Relaxed point defects in Ba6La3Ta3Cu6O25 (Pmm2)

Each is one defect in a periodic cell, named by the atoms that it adds and removes. Nearby atoms may have rearranged, and its site needn't be the most stable one. Unless it was free, the lattice is the bulk crystal's, which may come from another functional.

One O vacancy (Ba24Cu24La12O99Ta12, net moment 0.4 μB), relaxed in r2SCAN:
171
Lattice="11.9088 3.9485 0 0 7.8971 12.2025 0 -7.8971 12.2025" pbc="T T T"
Ta -0.001 -0.001 0.021
O 0.056 -0.002 1.975
O 7.919 3.957 2.089
Ba 5.932 1.951 2.183
Ba 1.921 1.98 2.408
Ba 9.996 1.981 2.425
Cu 7.844 3.955 4.049
Cu 3.929 0.002 4.113
Cu 7.845 0 4.05
Cu 4.05 3.935 4.097
O 7.74 1.983 4.172
O 4.215 1.875 4.36
Cu 0.042 0.002 4.485
O 10.085 3.944 4.508
O 0.02 -1.984 4.56
O 1.945 0.006 4.572
O 0.012 1.987 4.556
O 7.589 0.005 5.869
O 4.286 3.999 5.933
O 7.616 3.957 5.879
La 2.096 -2.055 6.093
La 9.739 1.978 6.057
La 2.091 2.054 6.09
La 9.714 5.922 6.057
La 6.018 2.071 6.217
La 5.957 5.943 6.238
O 0.002 -1.98 7.601
O 11.907 5.929 7.604
O 1.959 -3.966 7.721
Cu 0 0.001 7.72
O 1.993 0.002 7.671
O 9.946 0.003 7.694
Cu 11.899 -0.014 7.739
O 9.942 3.944 7.704
O 1.957 3.961 7.718
O 9.939 7.899 7.699
Cu 11.897 7.911 7.738
O 3.963 -1.926 7.802
O 3.973 1.926 7.787
O 7.937 -1.969 7.902
Cu 3.95 0.001 7.892
O 5.868 -0.005 7.857
Cu 7.898 0.001 7.893
O 7.931 1.971 7.891
Cu 3.995 3.944 7.933
O 3.98 5.925 7.931
O 7.947 5.92 7.902
O 5.967 3.944 8.026
Cu 7.936 3.952 7.955
Ba 1.928 -1.964 9.782
Ba 9.969 -1.966 9.77
Ba 1.921 1.964 9.772
Ba 9.981 1.969 9.761
Ba 1.921 5.922 9.773
Ba 9.987 5.92 9.771
Ba 5.95 -1.951 9.901
Ba 5.951 1.955 9.889
Ba 5.969 5.916 9.912
O 3.93 7.908 10.239
O 7.998 -3.96 10.342
O 0.004 -3.942 10.278
O 3.926 -3.908 10.31
O 0.012 -0.003 10.283
O 7.952 0.021 10.33
O 0.001 3.941 10.284
O 3.917 3.876 10.316
O 7.99 3.926 10.339
O 8.015 7.909 10.331
O 3.931 0.024 10.367
O 0.264 -5.923 12.227
O 3.751 -5.919 12.233
Ta 3.932 -3.943 12.224
Ta 7.977 -3.943 12.245
Ta 7.974 -0.005 12.243
Ta 11.906 0.001 12.23
O 0.269 1.974 12.229
O 11.645 1.974 12.227
Ta -0.001 3.946 12.236
Ta 11.907 3.949 12.241
Ta 3.932 3.953 12.229
Ta 7.976 3.954 12.243
O 4.195 5.917 12.197
O 1.984 7.632 12.205
Ta 3.929 7.889 12.181
Ta 7.978 7.891 12.233
O 5.958 8.08 12.228
O 11.644 9.871 12.225
O 5.95 -4.129 12.274
O 1.988 -3.697 12.284
O 9.924 -3.699 12.321
O 4.179 -1.977 12.3
O 7.721 -1.975 12.267
O 1.985 -0.257 12.301
O 9.92 -0.256 12.271
Ta 3.929 -0.004 12.265
O 5.952 0.178 12.296
O 8.154 1.974 12.324
O 5.951 3.763 12.269
O 1.99 4.21 12.285
O 9.922 4.207 12.291
O 7.714 5.922 12.276
O 9.926 7.638 12.299
O 8.148 9.871 12.322
O 3.752 1.978 12.361
O 0.002 -3.952 14.176
O 0 0 14.183
O 0.012 3.955 14.182
O 3.964 7.888 14.163
O 3.978 -3.999 14.293
O 3.983 -0.012 14.314
O 7.936 -0.015 14.284
O 3.984 4.02 14.298
O 7.921 3.962 14.288
O 7.919 7.888 14.282
Ba 5.951 -1.982 14.397
Ba 5.947 1.982 14.386
Ba 5.929 5.947 14.397
Ba 1.926 -1.977 14.638
Ba 10 -1.979 14.637
Ba 1.922 1.977 14.637
Ba 9.993 1.975 14.63
Ba 1.922 5.923 14.618
Ba 9.985 5.923 14.635
Cu 4.053 -0.002 16.285
Cu 7.85 -0.002 16.255
Cu 7.841 3.944 16.253
Cu 4.051 3.966 16.302
O 4.17 -1.984 16.398
O 7.756 -1.974 16.393
O 4.178 1.984 16.387
O 7.737 1.972 16.378
O 7.742 5.917 16.391
O 4.205 6.028 16.582
Cu 0.004 -3.938 16.665
O 1.862 -3.939 16.702
Cu 0.002 -0.001 16.672
O 1.857 0.005 16.71
O 10.063 0.006 16.704
Cu 0.004 3.94 16.662
O 1.862 3.932 16.704
O 10.059 3.944 16.71
O 10.06 7.902 16.704
O 0.008 -1.973 16.768
O 11.905 5.921 16.769
O 4.259 0 18.143
O 7.62 0.001 18.086
O 4.282 3.896 18.14
O 7.604 3.934 18.083
La 2.196 -1.951 18.279
La 2.203 1.952 18.277
La 9.719 1.974 18.262
La 9.75 5.921 18.267
La 5.959 1.952 18.431
La 6.019 5.828 18.428
O 11.903 1.978 19.81
O 11.895 5.92 19.805
O 1.948 0.003 19.912
O 9.935 3.948 19.901
Cu 11.899 3.948 19.933
Cu 7.933 0 20.145
O 3.992 1.969 20.127
O 7.931 1.976 20.1
Cu 3.997 3.952 20.141
Cu 4.001 0 20.188
O 5.984 -0.01 20.226
Cu 7.932 3.943 20.155
O 5.966 3.968 20.234
Ba 1.916 1.973 21.969
Ba 9.988 1.974 21.964
Ba 5.967 1.978 22.108
O 11.874 3.957 22.479
